Relaxed point defects in Mg2Ge2As3P (C2)

Each is one defect in a periodic cell, named by the atoms that it adds and removes. Nearby atoms may have rearranged, and its site needn't be the most stable one. Unless it was free, the lattice is the bulk crystal's, which may come from another functional.

P in place of one Mg atom (As18Ge12Mg11P7, charge +3), relaxed in r2SCAN:
48
Lattice="-3.4533 8.8984 -5.2076 3.4533 8.8984 5.2076 5.5047 0 -10.4165" pbc="T T T"
As 3.034 7.455 -11.75
As 3.204 13.309 -11.824
P 1.197 8.886 -11.112
As 5.457 4.144 -10.325
Mg 3.718 11.877 -9.752
Mg 3.64 5.898 -9.635
As 1.661 10.254 -9.144
Ge 5.872 14.783 -8.48
Ge 6.06 8.823 -8.449
Ge 6.068 2.829 -8.349
P 4.198 7.541 -7.84
P 4.085 13.481 -7.796
P 4.157 1.412 -7.642
Ge 2.254 14.8 -7.288
Ge 2.317 8.743 -7.223
Ge 2.201 2.789 -7.105
As 0.432 7.372 -6.654
As 0.469 13.24 -6.664
As 6.611 10.316 -6.615
Mg 4.627 5.9 -5.962
Mg -1.564 8.9 -5.93
Mg 4.602 11.82 -5.929
As 2.716 4.248 -5.255
As 2.701 10.156 -5.26
As 2.845 16.242 -5.27
Mg 0.847 5.952 -4.504
Mg 7.033 8.824 -4.516
Mg 0.889 11.856 -4.495
As 4.997 7.374 -3.844
As -1.075 10.304 -3.782
As 5.183 13.19 -3.798
As -1.144 4.498 -3.671
Ge 3.178 2.91 -3.314
Ge 3.124 8.802 -3.253
Ge 3.385 14.737 -3.216
P 1.436 13.561 -2.7
P 1.366 1.645 -2.589
P 1.289 7.499 -2.559
Ge -0.448 14.775 -2.01
Ge -0.513 2.888 -1.936
Ge -0.476 8.907 -1.916
As 3.737 10.319 -1.442
Mg 1.86 5.825 -0.694
Mg 1.894 12.014 -0.702
As 0.088 10.219 0.033
As -0.01 16.125 -0.031
Mg 4.281 8.985 0.711
As 2.389 7.336 1.38

P in place of one Mg atom (As18Ge12Mg11P7, charge +1), loosely relaxed in r2SCAN:
48
Lattice="-3.4533 8.8984 -5.2076 3.4533 8.8984 5.2076 5.5047 0 -10.4165" pbc="T T T"
As 2.964 7.594 -11.758
As 3.153 13.345 -11.835
P 1.081 9.071 -11.292
As 5.442 4.339 -10.474
Mg 3.703 11.886 -9.781
Mg 3.459 5.937 -9.687
As 1.684 10.271 -9.2
Ge 6.073 3.05 -8.511
Ge 6.052 8.759 -8.439
Ge 5.863 14.827 -8.432
P 4.319 1.661 -7.759
P 4.173 7.478 -7.827
P 4.08 13.473 -7.826
Ge 2.262 8.698 -7.284
Ge 2.295 2.803 -7.132
Ge 2.263 14.762 -7.129
As 0.378 7.296 -6.678
As 0.417 13.239 -6.672
As 6.632 10.305 -6.627
Mg 4.618 11.815 -5.959
Mg 4.615 5.934 -5.865
Mg -1.554 8.899 -5.944
As 2.71 10.138 -5.314
As 2.707 4.252 -5.227
As 2.964 15.95 -5.083
Mg 0.847 5.977 -4.489
Mg 7.083 8.903 -4.453
Mg 0.898 11.852 -4.518
As -1.119 10.386 -3.84
As 5.092 13.138 -3.757
As -1.153 4.52 -3.685
As 5.084 7.376 -3.743
Ge 3.21 2.868 -3.318
Ge 3.189 8.842 -3.259
Ge 3.184 14.529 -3.151
P 1.364 1.617 -2.637
P 1.294 7.593 -2.597
P 1.315 13.325 -2.496
Ge -0.495 2.907 -1.975
Ge -0.525 8.965 -1.958
Ge -0.462 14.733 -1.954
As 3.877 10.258 -1.378
Mg 1.89 5.933 -0.757
Mg 1.957 11.851 -0.566
As -0.003 16.14 -0.015
As 0.058 10.183 0.067
Mg 4.489 8.775 0.706
As 2.438 7.314 1.407

P in place of one Mg atom (As18Ge12Mg11P7, charge +2, atomic moments summing to 0.5 μB), loosely relaxed in r2SCAN:
48
Lattice="-3.4533 8.8984 -5.2076 3.4533 8.8984 5.2076 5.5047 0 -10.4165" pbc="T T T"
As 3.181 13.323 -11.822
As 3.014 7.53 -11.745
P 1.155 8.981 -11.193
As 5.462 4.24 -10.4
Mg 3.73 11.892 -9.756
Mg 3.571 5.915 -9.662
As 1.689 10.275 -9.171
Ge 6.072 2.938 -8.427
Ge 6.052 8.785 -8.439
Ge 5.877 14.815 -8.445
P 4.181 7.512 -7.829
P 4.089 13.49 -7.8
P 4.245 1.552 -7.706
Ge 2.287 8.727 -7.256
Ge 2.239 14.768 -7.216
Ge 2.251 2.805 -7.131
As 0.403 7.339 -6.678
As 0.432 13.226 -6.675
As 6.623 10.307 -6.62
Mg 4.62 5.912 -5.915
Mg -1.558 8.902 -5.938
Mg 4.612 11.812 -5.948
As 2.706 10.145 -5.287
As 2.706 4.246 -5.242
As 2.799 16.055 -5.164
Mg 0.846 5.972 -4.505
Mg 7.065 8.868 -4.48
Mg 0.893 11.852 -4.507
As 5.05 7.372 -3.799
As -1.094 10.342 -3.808
As 5.142 13.172 -3.793
As -1.144 4.514 -3.675
Ge 3.194 2.877 -3.321
Ge 3.169 8.821 -3.26
Ge 3.286 14.632 -3.191
P 1.357 1.629 -2.615
P 1.301 7.551 -2.583
P 1.376 13.44 -2.592
Ge -0.507 2.899 -1.955
Ge -0.457 14.753 -1.974
Ge -0.49 8.937 -1.935
As 3.817 10.293 -1.418
Mg 1.874 5.876 -0.737
Mg 1.935 11.934 -0.63
As -0.001 16.136 -0.018
As 0.084 10.2 0.052
Mg 4.338 8.89 0.714
As 2.396 7.311 1.395

As in place of one Mg atom (As19Ge12Mg11P6, charge +3), relaxed in r2SCAN:
48
Lattice="-3.4533 8.8984 -5.2076 3.4533 8.8984 5.2076 5.5047 0 -10.4165" pbc="T T T"
As 3.113 7.387 -11.78
As 3.193 13.31 -11.829
As 1.199 8.88 -11.096
As 5.467 4.157 -10.349
Mg 3.729 11.891 -9.753
Mg 3.649 5.885 -9.623
As 1.68 10.32 -9.053
Ge 6.045 8.821 -8.452
Ge 5.89 14.772 -8.491
Ge 6.065 2.848 -8.371
P 4.183 7.546 -7.835
P 4.098 13.483 -7.793
P 4.139 1.487 -7.731
Ge 2.247 14.776 -7.284
Ge 2.311 8.75 -7.195
Ge 2.203 2.814 -7.118
As 0.42 7.373 -6.652
As 0.457 13.239 -6.653
As 6.604 10.321 -6.628
Mg 4.629 5.91 -5.955
Mg -1.569 8.902 -5.929
Mg 4.605 11.824 -5.927
As 2.726 4.249 -5.25
As 2.715 10.157 -5.241
As 2.763 16.172 -5.239
Mg 0.857 5.952 -4.51
Mg 7.033 8.829 -4.539
Mg 0.887 11.847 -4.49
As 5.018 7.37 -3.832
As -1.082 10.302 -3.782
As 5.165 13.207 -3.799
As -1.132 4.485 -3.694
Ge 3.17 2.916 -3.298
Ge 3.152 8.804 -3.246
Ge 3.359 14.729 -3.209
P 1.418 13.548 -2.686
P 1.361 1.641 -2.59
P 1.316 7.504 -2.571
Ge -0.459 14.774 -2.003
Ge -0.515 2.887 -1.948
Ge -0.458 8.893 -1.931
As 3.759 10.323 -1.438
Mg 1.864 5.84 -0.699
Mg 1.891 11.988 -0.705
As 0.076 10.207 0.023
As -0.007 16.125 -0.032
Mg 4.259 8.983 0.718
As 2.373 7.335 1.387

As in place of one Mg atom (As19Ge12Mg11P6, charge +1), relaxed in r2SCAN:
48
Lattice="-3.4533 8.8984 -5.2076 3.4533 8.8984 5.2076 5.5047 0 -10.4165" pbc="T T T"
As 3.162 7.357 -11.802
As 3.16 13.31 -11.847
As 1.131 8.881 -11.148
As 5.493 16.117 -10.429
Mg 3.678 11.883 -9.749
Mg 3.616 5.904 -9.648
As 1.686 10.325 -9.014
Ge 6.035 2.947 -8.478
Ge 5.946 14.761 -8.469
Ge 6.009 8.808 -8.437
P 4.182 1.658 -7.856
P 4.149 7.534 -7.802
P 4.114 13.479 -7.812
Ge 2.271 2.864 -7.169
Ge 2.272 8.767 -7.185
Ge 2.258 14.752 -7.204
As 0.42 13.262 -6.661
As 0.388 7.344 -6.647
As 6.615 10.333 -6.637
Mg 4.631 5.924 -5.902
Mg -1.581 8.891 -5.926
Mg 4.619 11.844 -5.927
As 2.739 4.241 -5.224
As 2.735 10.164 -5.229
As 2.698 16.011 -5.143
Mg 0.874 5.949 -4.5
Mg 7.076 8.899 -4.512
Mg 0.875 11.854 -4.507
As 5.095 7.375 -3.787
As -1.109 10.332 -3.805
As 5.105 13.246 -3.784
Ge 3.204 2.88 -3.275
Ge 3.222 8.828 -3.242
Ge 3.231 14.66 -3.183
P 1.362 1.618 -2.605
P 1.353 7.562 -2.601
P 1.347 13.427 -2.575
Ge -0.492 2.905 -1.974
Ge -0.487 8.877 -1.964
Ge -0.48 14.752 -1.976
As 3.865 10.312 -1.419
Mg 1.902 5.933 -0.734
Mg 1.899 11.86 -0.673
As 0.004 4.281 -0.026
As 0.023 10.173 0.022
Mg 4.32 8.9 0.717
As 2.362 7.346 1.412
As 2.344 13.334 1.445

As in place of one Mg atom (As19Ge12Mg11P6, charge +2, atomic moments summing to 0.5 μB), relaxed in r2SCAN:
48
Lattice="-3.4533 8.8984 -5.2076 3.4533 8.8984 5.2076 5.5047 0 -10.4165" pbc="T T T"
As 3.131 7.388 -11.784
As 3.176 13.312 -11.835
As 1.149 8.885 -11.127
As 5.489 4.228 -10.403
Mg 3.708 11.888 -9.753
Mg 3.629 5.897 -9.636
As 1.692 10.32 -9.038
Ge 5.915 14.775 -8.472
Ge 6.052 2.911 -8.43
Ge 6.027 8.812 -8.445
P 4.164 1.593 -7.811
P 4.17 7.535 -7.815
P 4.108 13.479 -7.803
Ge 2.294 8.755 -7.193
Ge 2.249 14.754 -7.245
Ge 2.241 2.846 -7.144
As 0.405 7.356 -6.653
As 0.433 13.246 -6.658
As 6.615 10.327 -6.637
Mg 4.633 5.92 -5.92
Mg -1.573 8.896 -5.929
Mg 4.614 11.829 -5.932
As 2.736 4.246 -5.232
As 2.724 10.16 -5.239
As 2.704 16.059 -5.18
Mg 0.866 5.952 -4.505
Mg 7.057 8.866 -4.528
Mg 0.879 11.847 -4.5
As 5.06 7.375 -3.803
As -1.101 10.319 -3.794
As 5.135 13.222 -3.796
As -1.124 4.468 -3.726
Ge 3.192 2.89 -3.289
Ge 3.187 8.819 -3.244
Ge 3.293 14.683 -3.193
P 1.362 1.628 -2.6
P 1.333 7.536 -2.588
P 1.381 13.476 -2.623
Ge -0.5 2.901 -1.965
Ge -0.467 14.758 -1.984
Ge -0.473 8.891 -1.947
As 3.819 10.318 -1.428
Mg 1.884 5.892 -0.721
Mg 1.901 11.922 -0.68
As 0.054 10.193 0.025
As -0.007 16.123 -0.021
Mg 4.287 8.937 0.719
As 2.368 7.335 1.405

Mg in place of one P atom (As18Ge12Mg13P5, charge +1), loosely relaxed in r2SCAN:
48
Lattice="-3.4533 8.8984 -5.2076 3.4533 8.8984 5.2076 5.5047 0 -10.4165" pbc="T T T"
As 3.203 7.409 -11.802
Mg 1.259 8.88 -10.967
As 5.414 10.22 -10.437
As 5.525 16.153 -10.363
As 5.582 4.193 -10.286
Mg 3.6 11.969 -9.67
Mg 3.729 5.927 -9.624
As 1.687 4.477 -8.884
As 1.692 10.386 -8.921
Ge 5.985 8.96 -8.467
Ge 5.969 2.64 -8.353
Ge 5.993 14.787 -8.376
P 4.147 13.524 -7.755
P 4.236 7.583 -7.679
Ge 2.209 2.677 -7.252
Ge 2.327 8.863 -7.105
Ge 2.328 14.832 -7.144
As 6.585 4.425 -6.626
As 0.441 13.381 -6.63
As 0.454 7.425 -6.548
As 6.648 10.433 -6.5
Mg 6.561 7.785 -5.988
Mg 4.47 5.788 -5.762
Mg -1.507 8.972 -5.807
Mg 4.656 11.994 -5.811
As 2.672 4.069 -5.223
As 2.851 10.207 -5.16
As 2.743 16.196 -5.174
Mg 0.883 5.869 -4.494
Mg 1.019 11.943 -4.521
As 5.287 7.604 -3.68
Mg 7.078 9.937 -3.745
As -0.902 10.419 -3.726
Ge 3.246 2.9 -3.168
Ge 3.215 8.858 -3.169
Ge 3.298 14.868 -3.183
P 1.425 7.474 -2.58
P 1.443 13.554 -2.614
P 1.402 1.624 -2.526
Ge -0.401 8.811 -2.005
Ge -0.426 14.743 -1.952
Ge -0.406 2.957 -1.895
As 3.658 10.385 -1.362
Mg 1.757 11.948 -0.674
Mg 1.894 5.942 -0.604
Mg 4.31 8.997 0.729
As 2.363 7.451 1.496
As 2.328 13.305 1.478

Mg in place of one P atom (As18Ge12Mg13P5, charge +3), loosely relaxed in r2SCAN:
48
Lattice="-3.4533 8.8984 -5.2076 3.4533 8.8984 5.2076 5.5047 0 -10.4165" pbc="T T T"
As 3.107 7.417 -11.812
As 3.204 13.28 -11.797
Mg 1.105 8.907 -11.08
As 5.537 10.17 -10.329
Mg 3.608 6 -9.668
Mg 3.669 11.875 -9.659
Mg 3.689 2.652 -9.323
As 1.666 10.365 -9.005
Ge 6.257 2.87 -8.388
Ge 5.994 8.779 -8.387
Ge 6.009 14.734 -8.362
P 4.123 13.495 -7.78
P 4.144 7.543 -7.73
Ge 2.26 8.823 -7.206
Ge 2.246 14.727 -7.154
Ge 2.18 2.79 -7.063
As 0.456 7.319 -6.632
As 6.627 10.427 -6.555
As 0.39 13.273 -6.585
Mg 4.568 5.824 -5.914
Mg -1.502 8.867 -5.893
Mg 4.503 11.894 -5.902
As 2.716 4.164 -5.176
As 2.742 10.123 -5.208
As 2.707 16.108 -5.21
Mg 6.943 8.39 -4.957
Mg 0.866 5.918 -4.476
Mg 0.943 11.867 -4.494
As 5.017 7.278 -3.757
As -1.086 4.382 -3.723
As -0.974 10.235 -3.748
As 5.104 13.257 -3.693
Ge 3.249 2.878 -3.186
Ge 3.198 8.789 -3.233
Ge 3.215 14.795 -3.238
P 1.361 7.509 -2.579
P 1.439 13.43 -2.588
P 1.42 1.588 -2.542
Ge -0.385 2.908 -1.944
Ge -0.442 8.795 -1.871
Ge -0.395 14.705 -1.947
As 3.795 10.229 -1.382
Mg 1.947 5.994 -0.673
Mg 1.888 11.865 -0.644
As 0.15 16.017 0.02
As 0.074 4.251 0.078
Mg 4.31 8.894 0.788
As 2.368 7.341 1.514

Mg in place of one P atom (As18Ge12Mg13P5, charge +5), relaxed in r2SCAN:
48
Lattice="-3.4533 8.8984 -5.2076 3.4533 8.8984 5.2076 5.5047 0 -10.4165" pbc="T T T"
As 3.003 7.56 -12.119
As 3.182 13.193 -11.836
Mg 1.046 8.695 -10.93
As 5.35 4.145 -10.357
As 5.504 10.053 -10.367
Mg 3.409 6.185 -10.023
Mg 3.66 11.759 -9.666
As 1.683 10.233 -8.993
Ge 6.532 2.99 -8.642
Ge 5.984 14.665 -8.484
Ge 6.005 8.655 -8.439
Mg 4.124 4.562 -7.816
P 4.129 7.338 -7.818
P 4.133 13.418 -7.811
Ge 2.253 8.655 -7.196
Ge 2.278 14.664 -7.149
Ge 1.72 2.991 -6.979
As 0.414 7.226 -6.597
As 6.577 10.23 -6.639
Mg -1.555 8.782 -6.021
Mg 4.605 11.755 -5.959
Mg 4.866 6.19 -5.621
As 2.907 4.149 -5.272
As 2.759 10.048 -5.262
As 2.67 15.944 -5.142
Mg 7.214 8.7 -4.696
Mg 1.002 11.876 -4.632
Mg 0.933 5.85 -4.484
As -0.916 10.194 -3.906
As 5.074 13.19 -3.787
As -1.056 4.369 -3.71
As 5.259 7.554 -3.518
Ge 3.273 2.774 -3.22
Ge 3.172 8.791 -3.24
Ge 3.181 14.673 -3.164
P 1.378 1.576 -2.604
P 1.377 7.462 -2.604
P 1.38 13.313 -2.602
Ge -0.519 2.774 -1.995
Ge -0.415 8.799 -1.974
Ge -0.426 14.67 -2.047
As 3.817 4.365 -1.501
As 3.685 10.18 -1.306
Mg 1.825 5.841 -0.732
Mg 1.77 11.866 -0.577
As 0.08 15.946 -0.071
Mg 4.308 8.775 0.821
As 2.337 7.219 1.383

Mg in place of one P atom (As18Ge12Mg13P5, charge -1), loosely relaxed in r2SCAN:
48
Lattice="-3.4533 8.8984 -5.2076 3.4533 8.8984 5.2076 5.5047 0 -10.4165" pbc="T T T"
Ge 2.767 11.527 -13.265
As 3.068 7.458 -11.852
Mg 1.103 9.358 -11.835
As 3.283 13.411 -11.824
As 5.364 10.136 -10.398
As 5.514 4.076 -10.197
Mg 3.603 5.938 -9.743
Mg 3.544 11.909 -9.708
As 1.53 10.336 -9.199
Mg 3.756 2.414 -9.043
Ge 5.978 8.848 -8.422
Ge 5.973 14.741 -8.398
P 4.133 7.518 -7.838
P 4.08 13.487 -7.794
Ge 2.274 8.842 -7.335
Ge 2.21 14.776 -7.154
Ge 2.142 2.763 -7.043
As 0.446 7.413 -6.665
As 0.39 13.261 -6.559
As 6.66 10.228 -6.412
Mg 4.537 5.816 -5.987
Mg -1.447 9.012 -5.861
Mg 4.651 11.893 -5.901
As 2.863 16.299 -5.363
As 2.814 10.116 -5.301
As 2.607 4.26 -5.162
Mg 0.723 5.916 -4.509
Mg 1.106 11.888 -4.485
Mg 7.165 8.533 -4.398
As 5.001 7.234 -3.847
As -0.814 10.366 -3.737
As 5.064 13.306 -3.713
Ge 3.195 8.755 -3.283
Ge 3.259 14.917 -3.337
Ge 3.205 2.921 -3.226
P 1.457 13.577 -2.65
P 1.376 1.602 -2.591
P 1.367 7.433 -2.581
Ge -0.44 8.759 -1.974
Ge -0.382 14.845 -1.981
Ge -0.474 2.831 -1.866
As 3.593 10.316 -1.45
Mg 1.667 11.887 -0.714
Mg 1.848 5.873 -0.603
As 0.226 16.095 -0.001
Mg 4.336 8.944 0.644
As 2.384 7.423 1.422
As 2.274 13.203 1.508

Mg in place of one P atom (As18Ge12Mg13P5, charge -3), relaxed in r2SCAN:
48
Lattice="-3.4533 8.8984 -5.2076 3.4533 8.8984 5.2076 5.5047 0 -10.4165" pbc="T T T"
As 3.196 7.288 -11.847
As 3.274 13.392 -11.795
Mg 1.061 8.801 -11.483
As 5.377 10.003 -10.443
Mg 3.654 5.811 -9.738
Mg 3.626 11.796 -9.748
As 1.574 10.253 -9.197
Mg 4.04 1.914 -8.352
Ge 6.265 3.029 -8.443
Ge 6.072 14.637 -8.409
Ge 5.821 9.064 -8.171
P 4.053 7.443 -7.892
P 4.164 13.401 -7.799
Ge 2.231 8.741 -7.315
Ge 2.049 2.88 -7.175
Ge 2.248 14.665 -7.181
As 0.321 7.402 -6.63
As 0.421 13.208 -6.615
Mg 4.515 5.805 -6.049
Mg -1.565 9.012 -5.897
Mg 4.827 11.808 -5.867
As 6.993 10.441 -5.718
As 2.892 10.106 -5.378
As 2.601 16.175 -5.281
As 2.607 4.245 -5.207
Mg 0.728 5.874 -4.505
Mg 1.145 11.842 -4.516
Mg 7.211 8.325 -4.171
As 4.972 7.146 -3.852
As -0.875 10.417 -3.874
As 4.936 13.358 -3.763
Ge 3.226 2.868 -3.288
Ge 3.218 8.792 -3.334
Ge 3.141 14.864 -3.29
P 1.37 7.518 -2.688
P 1.36 1.652 -2.598
P 1.355 13.517 -2.609
Ge -0.496 8.824 -2.077
Ge -0.445 14.869 -1.992
Ge -0.37 2.943 -1.656
As 3.584 10.348 -1.484
Mg 2.137 6.171 -0.676
Mg 1.595 11.814 -0.698
As 0.345 4.513 0.04
As 0.231 16.016 0.027
Mg 4.183 9.014 0.677
As 2.257 7.559 1.547
As 2.339 13.075 1.524

Mg in place of one P atom (As18Ge12Mg13P5, charge +2, atomic moments summing to 0.6 μB), loosely relaxed in r2SCAN:
48
Lattice="-3.4533 8.8984 -5.2076 3.4533 8.8984 5.2076 5.5047 0 -10.4165" pbc="T T T"
As 3.187 7.417 -11.802
Mg 1.242 8.873 -10.944
As 5.453 10.238 -10.448
As 5.52 16.144 -10.353
As 5.571 4.22 -10.311
Mg 3.619 11.967 -9.671
Mg 3.724 5.958 -9.623
As 1.716 4.448 -8.903
As 1.698 10.394 -8.923
Ge 5.995 8.971 -8.475
Ge 5.974 2.737 -8.388
Ge 5.993 14.785 -8.369
P 4.148 13.52 -7.757
P 4.236 7.605 -7.682
Ge 2.224 2.743 -7.199
Ge 2.316 8.872 -7.107
Ge 2.331 14.826 -7.147
As 6.572 4.434 -6.613
As 0.463 7.403 -6.562
As 0.433 13.385 -6.634
As 6.641 10.429 -6.506
Mg 6.561 7.78 -6.008
Mg 4.46 5.814 -5.765
Mg -1.52 8.941 -5.833
Mg 4.635 11.976 -5.826
As 2.674 4.092 -5.193
As 2.808 10.218 -5.155
As 2.754 16.16 -5.161
Mg 0.867 5.891 -4.478
Mg 0.966 11.952 -4.519
Mg 7.079 9.895 -3.763
As 5.291 7.598 -3.685
As -0.957 10.383 -3.741
Ge 3.247 2.895 -3.156
Ge 3.215 8.849 -3.193
Ge 3.3 14.835 -3.177
P 1.416 7.488 -2.578
P 1.444 13.529 -2.601
P 1.402 1.617 -2.523
Ge -0.413 8.816 -1.991
Ge -0.411 2.948 -1.899
Ge -0.419 14.741 -1.944
As 3.721 10.334 -1.365
Mg 1.824 11.946 -0.667
Mg 1.903 5.964 -0.616
Mg 4.333 8.966 0.755
As 2.36 7.437 1.501
As 2.334 13.305 1.487

Mg in place of one As atom (As17Ge12Mg13P6, charge +1), loosely relaxed in r2SCAN:
48
Lattice="-3.4533 8.8984 -5.2076 3.4533 8.8984 5.2076 5.5047 0 -10.4165" pbc="T T T"
As 3.21 7.308 -11.884
As 3.333 13.295 -11.628
Mg 1.224 8.898 -11.207
Mg 4.101 3.191 -9.999
Mg 3.317 6.302 -9.555
Mg 3.715 11.81 -9.574
As 1.679 10.299 -9.018
Ge 6.015 8.761 -8.461
Ge 5.971 14.729 -8.492
Ge 6.172 3.188 -8.403
P 4.216 1.708 -7.85
P 4.168 7.577 -7.653
P 4.102 13.506 -7.739
Ge 2.254 8.842 -7.153
Ge 2.201 14.763 -7.153
Ge 2.288 2.833 -7.122
As 0.409 7.358 -6.673
As 6.703 10.37 -6.712
Mg 4.566 11.752 -5.981
Mg 4.713 5.85 -5.854
Mg -1.537 8.988 -5.911
As 2.757 4.232 -5.202
As 2.701 10.147 -5.158
As 2.746 16.17 -5.244
Mg 0.829 5.914 -4.555
Mg 7.088 8.888 -4.516
Mg 0.854 11.873 -4.52
As 5.113 7.354 -3.774
As 5.186 13.189 -3.827
As -1.115 10.385 -3.746
Ge 3.231 2.829 -3.272
Ge 3.256 14.81 -3.314
Ge 3.223 8.754 -3.222
P 1.421 13.509 -2.673
P 1.335 1.635 -2.635
P 1.336 7.48 -2.607
Ge -0.404 3.134 -2.047
Ge -0.468 8.829 -1.983
Ge -0.421 14.784 -1.931
As 3.764 4.355 -1.445
As 3.842 10.285 -1.434
Mg 1.63 5.731 -0.753
Mg 1.833 11.817 -0.834
As 0.017 10.122 0.014
As 0.057 16.174 0.005
Mg 4.225 8.86 0.727
As 2.271 13.282 1.236
As 2.266 7.197 1.361

Mg in place of one As atom (As17Ge12Mg13P6, charge +3), relaxed in r2SCAN:
48
Lattice="-3.4533 8.8984 -5.2076 3.4533 8.8984 5.2076 5.5047 0 -10.4165" pbc="T T T"
As 3.107 7.315 -11.937
Mg 1.13 8.847 -11.281
Mg 2.766 12.289 -10.571
As 5.386 10.219 -10.536
As 5.458 16.16 -10.435
Mg 3.677 5.937 -9.823
As 1.567 10.284 -9.092
As 1.719 4.491 -8.93
Ge 6.078 8.859 -8.572
Ge 6.037 14.697 -8.557
Mg 4.063 10.835 -8.296
Ge 6.032 3.043 -8.203
P 4.009 13.431 -8.186
P 4.165 7.602 -7.967
P 4.144 1.645 -7.888
Ge 2.232 14.721 -7.268
Ge 2.309 2.871 -7.213
Ge 2.222 8.772 -7.234
As 6.517 10.434 -6.738
As 0.357 7.361 -6.633
Mg -1.57 9.01 -5.972
Mg 4.477 6.24 -5.922
Mg 4.619 12.137 -5.842
As 3.022 4.202 -5.273
As 2.771 10.243 -5.349
As 2.763 16.044 -5.286
Mg 7.046 9.028 -4.585
Mg 1.036 5.934 -4.541
Mg 0.814 11.846 -4.533
As -0.996 4.411 -3.855
As 5.139 7.449 -3.79
As -1.204 10.383 -3.792
Ge 3.262 8.932 -3.299
Ge 3.254 14.779 -3.272
Ge 3.222 2.895 -3.211
P 1.325 1.64 -2.698
P 1.404 7.642 -2.686
P 1.369 13.499 -2.648
Ge -0.547 8.804 -2.097
Ge -0.215 15.045 -2.076
Ge -0.484 2.959 -1.976
As 3.828 10.405 -1.456
As 3.83 4.404 -1.441
Mg 1.81 5.924 -0.864
Mg 1.83 11.885 -0.721
As 0.044 4.229 0.063
Mg 4.392 8.91 0.582
As 2.365 7.344 1.282

Mg in place of one As atom (As17Ge12Mg13P6, charge +5), relaxed in r2SCAN:
48
Lattice="-3.4533 8.8984 -5.2076 3.4533 8.8984 5.2076 5.5047 0 -10.4165" pbc="T T T"
Ge 2.95 11.971 -12.95
As 3.209 7.285 -11.867
Mg 1.183 8.834 -11.355
As 5.132 3.673 -9.843
Mg 3.635 5.912 -9.695
Mg 3.968 11.3 -9.399
As 1.554 10.377 -9.261
Ge 6.069 14.676 -8.468
Ge 6.054 8.747 -8.419
P 4.266 2.031 -8.317
P 3.991 13.509 -8.17
P 4.124 7.568 -7.893
Ge 2.313 2.995 -7.39
Ge 2.244 8.909 -7.446
Ge 2.161 14.705 -7.19
As 0.517 7.357 -6.683
As 6.511 10.281 -6.629
As 0.364 13.162 -6.63
Mg 4.537 11.923 -6.094
Mg -1.37 9.014 -5.881
Mg 3.269 6.871 -5.652
As 2.72 10.188 -5.39
As 2.96 4.246 -5.343
As 2.73 16.106 -5.3
Mg 5.665 4.853 -5.216
Mg 7.17 8.849 -4.598
Mg 0.766 5.771 -4.528
Mg 0.899 11.811 -4.445
As 5.064 13.33 -3.978
As 5.194 7.302 -3.872
As -1.088 10.36 -3.621
Ge 3.32 8.904 -3.381
Ge 3.173 2.887 -3.301
Ge 3.298 14.797 -3.319
P 1.497 7.516 -2.805
P 1.378 1.536 -2.652
P 1.506 13.449 -2.582
Ge -0.391 8.694 -2.053
Ge -0.088 14.951 -1.993
Ge -0.469 2.712 -1.833
As 4.031 10.319 -1.532
Mg 2.056 6.041 -0.879
Mg 2.049 11.803 -0.697
As 0.295 9.954 -0.096
As 0.172 16.123 0.027
Mg 4.265 8.835 0.637
As 2.296 7.174 1.433
As 2.382 13.125 1.556

Mg in place of one As atom (As17Ge12Mg13P6, charge -1), loosely relaxed in r2SCAN:
48
Lattice="-3.4533 8.8984 -5.2076 3.4533 8.8984 5.2076 5.5047 0 -10.4165" pbc="T T T"
Mg 4.236 12.431 -12.107
As 3.16 7.397 -11.818
Mg 1.165 8.94 -11.184
As 5.324 10.303 -10.417
Mg 3.673 5.956 -9.696
Mg 3.368 12.042 -9.478
As 1.677 4.418 -8.948
As 1.67 10.212 -8.942
Ge 5.973 8.858 -8.498
Ge 6.012 14.828 -8.463
Ge 5.495 3.135 -8.321
P 3.891 1.507 -7.926
P 4.288 7.421 -7.695
P 4.188 13.57 -7.671
Ge 2.158 2.838 -7.156
Ge 2.272 14.819 -7.17
Ge 2.336 8.69 -7.133
As 6.564 10.368 -6.692
As 0.391 7.353 -6.559
As 0.415 13.311 -6.641
Mg 5.224 5.274 -6.1
Mg -1.509 9.051 -5.833
Mg 4.622 11.874 -5.844
As 2.896 4.191 -5.256
As 2.699 10.16 -5.214
As 2.757 16.162 -5.188
Mg 6.923 8.809 -4.627
Mg 0.994 5.889 -4.488
Mg 0.832 11.917 -4.494
As 5.009 7.165 -3.945
As -1.281 10.574 -3.634
Ge 3.224 8.762 -3.289
Ge 3.267 2.855 -3.228
Ge 3.25 14.771 -3.218
P 1.37 1.639 -2.605
P 1.322 7.582 -2.595
P 1.306 13.595 -2.633
Ge -0.528 2.917 -2.049
Ge -0.542 8.91 -1.977
Ge -0.591 14.921 -1.943
As 3.742 10.292 -1.45
Mg 1.83 11.901 -0.757
Mg 1.861 5.956 -0.677
As -0.041 4.224 -0.079
As 0.061 16.26 0.033
Mg 4.368 8.963 0.692
As 2.36 13.334 1.345
As 2.392 7.488 1.365
